Relaxed crystal structures

MgFeSi2O6 (C2/c), relaxed in r2SCAN+U:
{"group": "C2/c", "cell": {"a": 9.477, "b": 8.944, "c": 4.99, "beta": 101.3}, "sites": [["Mg", "4e", 0, 0.2711, 0.25], ["Fe", "4e", 0, 0.9059, 0.25], ["Si", "8f", 0.1998, 0.4103, 0.7836], ["O", "8f", 0.1183, 0.2703, 0.6292], ["O", "8f", 0.1261, 0.0962, 0.1528], ["O", "8f", 0.1477, 0.4416, 1.081]]}
